Relaxed structures from a DFT study of CHCHCHCCHCHC adsorbed on Rh(211)

They can include metastable forms and reference structures, such as a clean host or a free molecule. Learned potentials proposed many of the starting structures, and made any amorphous part.

A slab (C7H5Rh72), relaxed in rev-vdW-DF2 with the first 36 atoms held:
84
Lattice="10.4379 0 0 -2.0876 10.227 0 0 0 25" pbc="T T F"
Rh 9.394 0.852 6
Rh 7.307 2.557 6
Rh 5.219 4.261 6
Rh 3.131 5.966 6
Rh 1.044 7.67 6
Rh -1.044 9.375 6
Rh 3.479 0 6.778
Rh 1.392 1.704 6.778
Rh -0.696 3.409 6.778
Rh 7.654 5.114 6.778
Rh 5.567 6.818 6.778
Rh 3.479 8.523 6.778
Rh 5.915 0.852 7.556
Rh 3.827 2.557 7.556
Rh 1.74 4.261 7.556
Rh -0.348 5.966 7.556
Rh 8.002 7.67 7.556
Rh 5.915 9.375 7.556
Rh 0 0 8.334
Rh 8.35 1.704 8.334
Rh 6.263 3.409 8.334
Rh 4.175 5.114 8.334
Rh 2.088 6.818 8.334
Rh 0 8.523 8.334
Rh 2.436 0.852 9.112
Rh 0.348 2.557 9.112
Rh 8.698 4.261 9.112
Rh 6.611 5.966 9.112
Rh 4.523 7.67 9.112
Rh 2.436 9.375 9.112
Rh 6.959 0 9.89
Rh 4.871 1.704 9.89
Rh 2.783 3.409 9.89
Rh 0.696 5.114 9.89
Rh -1.392 6.818 9.89
Rh 6.959 8.523 9.89
Rh 9.395 0.831 10.642
Rh 7.293 2.559 10.626
Rh 5.212 4.257 10.638
Rh 3.131 5.959 10.639
Rh 1.045 7.662 10.639
Rh -1.059 9.365 10.659
Rh 9.743 3.399 11.394
Rh 7.647 5.082 11.414
Rh 5.556 6.791 11.42
Rh 3.461 8.507 11.423
Rh 1.374 10.224 11.394
Rh 1.357 1.66 11.461
Rh 5.908 0.837 12.19
Rh 3.815 2.547 12.17
Rh 1.738 4.26 12.168
Rh -0.348 5.959 12.186
Rh 8.005 7.659 12.181
Rh 5.909 9.37 12.182
Rh 8.319 1.683 12.915
Rh 6.228 3.407 12.999
Rh 4.169 5.098 13.029
Rh 2.107 6.786 13.016
Rh 0.012 8.492 12.988
Rh 10.43 0.003 13.225
Rh 6.62 5.898 13.718
Rh 4.499 7.648 13.707
Rh 2.445 0.824 13.848
Rh 0.361 2.564 13.817
Rh 8.662 4.275 13.811
Rh 2.487 9.357 13.755
Rh 4.879 1.725 14.419
Rh 2.757 3.364 14.421
Rh 0.725 5.129 14.427
Rh 6.843 8.368 14.429
Rh 7.02 0.091 14.528
Rh -1.36 6.832 14.492
C 8.975 2.485 14.621
C 0.502 9.264 14.835
C 7.927 9.92 15.208
H 1.559 9.104 15.341
C 8.358 1.614 15.597
C -0.427 8.498 15.677
C 8.885 0.317 15.891
C -1.784 8.898 15.924
H 7.683 2.072 16.331
H 0.038 7.912 16.482
H 8.252 8.602 16.903
H 6.559 10.14 16.884

A slab (C7H5Rh72), relaxed in rev-vdW-DF2 with the first 36 atoms held:
84
Lattice="10.4379 0 0 -2.0876 10.227 0 0 0 25" pbc="T T F"
Rh 9.394 0.852 6
Rh 7.307 2.557 6
Rh 5.219 4.261 6
Rh 3.131 5.966 6
Rh 1.044 7.67 6
Rh -1.044 9.375 6
Rh 3.479 0 6.778
Rh 1.392 1.704 6.778
Rh -0.696 3.409 6.778
Rh 7.654 5.114 6.778
Rh 5.567 6.818 6.778
Rh 3.479 8.523 6.778
Rh 5.915 0.852 7.556
Rh 3.827 2.557 7.556
Rh 1.74 4.261 7.556
Rh -0.348 5.966 7.556
Rh 8.002 7.67 7.556
Rh 5.915 9.375 7.556
Rh 0 0 8.334
Rh 8.35 1.704 8.334
Rh 6.263 3.409 8.334
Rh 4.175 5.114 8.334
Rh 2.088 6.818 8.334
Rh 0 8.523 8.334
Rh 2.436 0.852 9.112
Rh 0.348 2.557 9.112
Rh 8.698 4.261 9.112
Rh 6.611 5.966 9.112
Rh 4.523 7.67 9.112
Rh 2.436 9.375 9.112
Rh 6.959 0 9.89
Rh 4.871 1.704 9.89
Rh 2.783 3.409 9.89
Rh 0.696 5.114 9.89
Rh -1.392 6.818 9.89
Rh 6.959 8.523 9.89
Rh 9.393 0.837 10.633
Rh 7.278 2.56 10.625
Rh 5.204 4.254 10.646
Rh 3.135 5.96 10.634
Rh 1.042 7.664 10.635
Rh -1.057 9.363 10.646
Rh -0.695 3.401 11.39
Rh 7.642 5.079 11.421
Rh 5.557 6.797 11.418
Rh 3.465 8.504 11.408
Rh 1.359 10.202 11.436
Rh 1.365 1.666 11.452
Rh 5.902 0.851 12.184
Rh 3.782 2.513 12.198
Rh 1.745 4.259 12.167
Rh -0.328 5.954 12.176
Rh 8.003 7.651 12.173
Rh 5.909 9.373 12.187
Rh 8.302 1.701 12.901
Rh 6.211 3.419 13.011
Rh 4.16 5.103 13.031
Rh 2.12 6.805 12.997
Rh 0.045 8.498 13.026
Rh 10.418 0.021 13.07
Rh 6.604 5.945 13.728
Rh 4.527 7.67 13.722
Rh 2.513 9.383 13.728
Rh 0.33 2.574 13.802
Rh 8.648 4.297 13.807
Rh 2.38 0.764 14.012
Rh 4.853 1.692 14.427
Rh 2.744 3.377 14.424
Rh 0.719 5.108 14.426
Rh -1.367 6.84 14.449
Rh 6.978 8.454 14.442
Rh 7.029 0.098 14.525
C 8.932 2.513 14.61
C 0.112 8.199 15.054
C 8.023 10.074 15.108
H 0.971 7.614 15.438
C 8.322 1.621 15.574
C 0.979 0.136 15.691
C 0.029 9.507 15.685
C 8.898 0.322 15.801
H 7.664 2.051 16.34
H 0.985 0.937 16.441
H 0.794 9.733 16.438
H 6.66 10.123 16.803

A slab (C7H5Rh72), relaxed in rev-vdW-DF2 with the first 36 atoms held:
84
Lattice="10.4379 0 0 -2.0876 10.227 0 0 0 25" pbc="T T F"
Rh 9.394 0.852 6
Rh 7.307 2.557 6
Rh 5.219 4.261 6
Rh 3.131 5.966 6
Rh 1.044 7.67 6
Rh -1.044 9.375 6
Rh 3.479 0 6.778
Rh 1.392 1.704 6.778
Rh -0.696 3.409 6.778
Rh 7.654 5.114 6.778
Rh 5.567 6.818 6.778
Rh 3.479 8.523 6.778
Rh 5.915 0.852 7.556
Rh 3.827 2.557 7.556
Rh 1.74 4.261 7.556
Rh -0.348 5.966 7.556
Rh 8.002 7.67 7.556
Rh 5.915 9.375 7.556
Rh 0 0 8.334
Rh 8.35 1.704 8.334
Rh 6.263 3.409 8.334
Rh 4.175 5.114 8.334
Rh 2.088 6.818 8.334
Rh 0 8.523 8.334
Rh 2.436 0.852 9.112
Rh 0.348 2.557 9.112
Rh 8.698 4.261 9.112
Rh 6.611 5.966 9.112
Rh 4.523 7.67 9.112
Rh 2.436 9.375 9.112
Rh 6.959 0 9.89
Rh 4.871 1.704 9.89
Rh 2.783 3.409 9.89
Rh 0.696 5.114 9.89
Rh -1.392 6.818 9.89
Rh 6.959 8.523 9.89
Rh 9.386 0.844 10.646
Rh 7.313 2.562 10.633
Rh 5.212 4.246 10.634
Rh 3.123 5.96 10.641
Rh 1.026 7.659 10.679
Rh -1.056 9.354 10.673
Rh 1.367 1.68 11.395
Rh 9.725 3.39 11.408
Rh 7.634 5.099 11.41
Rh 5.533 6.801 11.426
Rh 3.465 8.502 11.394
Rh 1.371 10.207 11.392
Rh 5.94 0.874 12.15
Rh 3.82 2.554 12.172
Rh 1.724 4.267 12.155
Rh -0.352 5.96 12.194
Rh 8.011 7.666 12.196
Rh 5.892 9.333 12.196
Rh 10.43 0.006 13.039
Rh 8.344 1.691 13.031
Rh 6.25 3.41 13.021
Rh 4.17 5.117 13.009
Rh 2.052 6.827 13.179
Rh -0.039 8.513 13.238
Rh 2.406 0.867 13.676
Rh 0.324 2.54 13.706
Rh 8.651 4.194 13.69
Rh 6.61 5.946 13.706
Rh 2.455 9.443 13.678
Rh 4.521 7.66 13.967
Rh 6.96 0.026 14.415
Rh 4.83 1.688 14.408
Rh 2.764 3.4 14.431
Rh 6.954 8.485 14.429
Rh 0.689 5.024 14.542
Rh 8.944 6.72 14.507
C 2.874 5.439 14.597
C 1.929 7.995 14.93
C 0.565 8.338 15.372
C 3.61 6.298 15.523
C 3.11 7.613 15.713
H 0.453 9.371 15.744
C -0.203 5.984 16.026
C -0.264 7.398 16.138
H 4.357 5.868 16.198
H 3.396 8.207 16.588
H -0.631 5.364 16.826
H -0.835 7.845 16.963

A slab (C7H5Rh72), relaxed in rev-vdW-DF2 with the first 36 atoms held:
84
Lattice="10.4379 0 0 -2.0876 10.227 0 0 0 25" pbc="T T F"
Rh 9.394 0.852 6
Rh 7.307 2.557 6
Rh 5.219 4.261 6
Rh 3.131 5.966 6
Rh 1.044 7.67 6
Rh -1.044 9.375 6
Rh 3.479 0 6.778
Rh 1.392 1.704 6.778
Rh -0.696 3.409 6.778
Rh 7.654 5.114 6.778
Rh 5.567 6.818 6.778
Rh 3.479 8.523 6.778
Rh 5.915 0.852 7.556
Rh 3.827 2.557 7.556
Rh 1.74 4.261 7.556
Rh -0.348 5.966 7.556
Rh 8.002 7.67 7.556
Rh 5.915 9.375 7.556
Rh 0 0 8.334
Rh 8.35 1.704 8.334
Rh 6.263 3.409 8.334
Rh 4.175 5.114 8.334
Rh 2.088 6.818 8.334
Rh 0 8.523 8.334
Rh 2.436 0.852 9.112
Rh 0.348 2.557 9.112
Rh 8.698 4.261 9.112
Rh 6.611 5.966 9.112
Rh 4.523 7.67 9.112
Rh 2.436 9.375 9.112
Rh 6.959 0 9.89
Rh 4.871 1.704 9.89
Rh 2.783 3.409 9.89
Rh 0.696 5.114 9.89
Rh -1.392 6.818 9.89
Rh 6.959 8.523 9.89
Rh 9.382 0.836 10.645
Rh 7.3 2.549 10.644
Rh 5.204 4.253 10.649
Rh 1.045 7.668 10.64
Rh -1.053 9.364 10.649
Rh 3.123 5.947 10.669
Rh 1.364 1.68 11.41
Rh 9.719 3.395 11.429
Rh 7.648 5.102 11.414
Rh 3.466 8.504 11.403
Rh 1.378 10.222 11.394
Rh 5.542 6.762 11.464
Rh 5.906 0.861 12.173
Rh 3.822 2.562 12.179
Rh 1.716 4.256 12.167
Rh -0.346 5.967 12.171
Rh 7.983 7.655 12.175
Rh 5.911 9.367 12.174
Rh 6.257 3.406 12.946
Rh 8.359 1.669 13.024
Rh 2.081 6.82 13.022
Rh 0.026 8.517 12.998
Rh 8.346 10.205 13.015
Rh 4.155 5.139 13.242
Rh 2.43 0.811 13.711
Rh 0.332 2.508 13.699
Rh 4.498 7.712 13.721
Rh 2.421 9.408 13.706
Rh 8.623 4.166 13.844
Rh 6.586 5.98 13.899
Rh 2.678 3.329 14.418
Rh 6.891 8.564 14.431
Rh 4.834 10.211 14.414
Rh 4.907 1.746 14.462
Rh 0.698 5.085 14.492
Rh -1.396 6.975 14.455
C 6.956 4.285 15.096
C 3.939 4.712 15.225
C -1.012 5.214 15.365
C 6.003 3.232 15.563
C 4.644 3.629 15.88
H 3.46 5.475 15.856
C 7.127 5.418 15.998
C 8.487 5.847 16.241
H 6.489 2.563 16.294
H 6.342 5.66 16.725
H 4.262 3.322 16.863
H 8.764 6.389 17.151

A slab (C7H5Rh72), relaxed in rev-vdW-DF2 with the first 36 atoms held:
84
Lattice="10.4379 0 0 -2.0876 10.227 0 0 0 25" pbc="T T F"
Rh 9.394 0.852 6
Rh 7.307 2.557 6
Rh 5.219 4.261 6
Rh 3.131 5.966 6
Rh 1.044 7.67 6
Rh -1.044 9.375 6
Rh 3.479 0 6.778
Rh 1.392 1.704 6.778
Rh -0.696 3.409 6.778
Rh 7.654 5.114 6.778
Rh 5.567 6.818 6.778
Rh 3.479 8.523 6.778
Rh 5.915 0.852 7.556
Rh 3.827 2.557 7.556
Rh 1.74 4.261 7.556
Rh -0.348 5.966 7.556
Rh 8.002 7.67 7.556
Rh 5.915 9.375 7.556
Rh 0 0 8.334
Rh 8.35 1.704 8.334
Rh 6.263 3.409 8.334
Rh 4.175 5.114 8.334
Rh 2.088 6.818 8.334
Rh 0 8.523 8.334
Rh 2.436 0.852 9.112
Rh 0.348 2.557 9.112
Rh 8.698 4.261 9.112
Rh 6.611 5.966 9.112
Rh 4.523 7.67 9.112
Rh 2.436 9.375 9.112
Rh 6.959 0 9.89
Rh 4.871 1.704 9.89
Rh 2.783 3.409 9.89
Rh 0.696 5.114 9.89
Rh -1.392 6.818 9.89
Rh 6.959 8.523 9.89
Rh 9.379 0.838 10.645
Rh 7.295 2.553 10.651
Rh 5.212 4.258 10.652
Rh 3.124 5.952 10.655
Rh 1.04 7.66 10.653
Rh -1.046 9.369 10.654
Rh 1.381 1.68 11.398
Rh 9.706 3.392 11.416
Rh 7.624 5.105 11.42
Rh 5.55 6.791 11.428
Rh 3.457 8.495 11.413
Rh 1.395 10.22 11.384
Rh 5.909 0.84 12.185
Rh 3.832 2.551 12.177
Rh 1.734 4.258 12.172
Rh -0.35 5.972 12.181
Rh 8.012 7.67 12.181
Rh 5.921 9.354 12.195
Rh 10.412 0.016 12.985
Rh 8.338 1.681 13.03
Rh 6.248 3.398 13.018
Rh 2.09 6.784 13.016
Rh 4.183 5.117 13.055
Rh -0.025 8.501 13.052
Rh 0.341 2.546 13.698
Rh 8.701 4.198 13.7
Rh 4.481 7.678 13.703
Rh 2.398 0.886 13.78
Rh 6.565 5.956 13.83
Rh 2.416 9.358 13.83
Rh 4.873 1.718 14.428
Rh 2.755 3.39 14.418
Rh 0.696 5.057 14.422
Rh 4.827 10.193 14.424
Rh -1.36 6.714 14.514
Rh 6.956 8.588 14.488
C 0.619 9.339 14.714
C 7.753 5.48 15.486
H 7.872 4.427 15.825
C 8.449 8.047 15.915
C 0.09 9.488 16.028
C 6.765 6.288 16.139
C 7.145 7.656 16.417
C -1.109 8.984 16.524
H 5.908 5.844 16.657
H 0.688 10.105 16.71
H 6.616 8.216 17.198
H -1.378 9.309 17.539
